Relaxed surfaces of Hg2BeF6 (C2/c)

Miller indices refer to the conventional cell with roughly a = 13.8 Å, b = 4.1 Å, c = 8.0 Å, beta = 107.0°. A slab's termination, or an adsorbate's site, needn't be the most stable one. Unless it was free, the lattice is the bulk crystal's, which may come from another functional.

A (310) slab (8 Be, 48 F and 16 Hg atoms), relaxed in r2SCAN+rVV10 with the first 28 atoms held:
72
Lattice="8.0061 0 0 2.2751 8.962 0 0 0 25.9615" pbc="T T F"
F 6.198 7.018 10.784
F 5.999 4.475 11.11
Hg 7.883 0.063 11.312
Be 6.005 2.973 11.41
Hg 3.88 0.24 11.485
Hg 4.126 5.864 11.49
Be 2.002 3.131 11.565
Hg 8.129 6.041 11.663
F 2.007 1.629 11.865
F 3.235 3.82 12.227
F 8.774 3.809 12.239
F 4.083 8.049 12.191
F 8.086 8.345 12.481
F 6.01 2.705 12.918
F 1.996 6.451 13.043
F 7.926 0.812 13.481
F 4.771 5.337 13.734
F 7.239 5.348 13.723
F 3.923 1.108 13.771
F 5.999 7.527 14.096
Hg 7.883 3.115 14.299
Be 6.005 6.025 14.396
Hg 3.88 3.293 14.472
Hg 4.126 8.916 14.476
Hg 5.854 0.131 14.649
Be 2.002 6.184 14.552
F 2.007 4.681 14.852
F 1.808 2.139 15.177
F 2.044 1.517 7.469
F 2.145 4.212 7.556
F 9.394 8.201 7.651
F 6.984 7.783 7.764
F 5.505 1.257 7.903
F 6.349 3.846 8.004
F 4.141 7.765 8.077
Hg 2.17 6.264 8.209
Be 8.082 8.756 8.327
Be 1.943 0.303 8.449
Hg 3.939 2.76 8.507
Hg 8.261 2.981 8.62
Hg 6.065 6.046 8.599
F 4.139 5.054 9.142
F 3.19 0.535 9.348
F 0.668 0.72 9.263
F 8.193 5.386 9.43
F 8.238 8.638 9.86
F 2.064 3.352 10.041
F 2.292 6.796 10.483
F 4.762 2.308 10.726
F 7.235 2.306 10.731
F 3.244 6.848 15.236
F 8.778 6.851 15.23
F 5.714 2.361 15.478
F 5.942 5.804 15.92
F 7.774 0.519 16.101
F 7.819 3.77 16.531
F 4.816 8.622 16.613
F 7.339 8.437 16.698
F 3.867 4.103 16.82
Hg 7.751 6.176 17.341
Hg 1.941 3.111 17.363
Hg 4.067 6.397 17.455
Be 6.063 8.854 17.512
Be 7.93 0.4 17.635
Hg 5.836 2.892 17.752
F 3.866 1.391 17.885
F 1.657 5.311 17.958
F 2.501 7.899 18.058
F 1.022 1.374 18.197
F 6.618 0.956 18.31
F 5.861 4.944 18.405
F 5.962 7.64 18.492
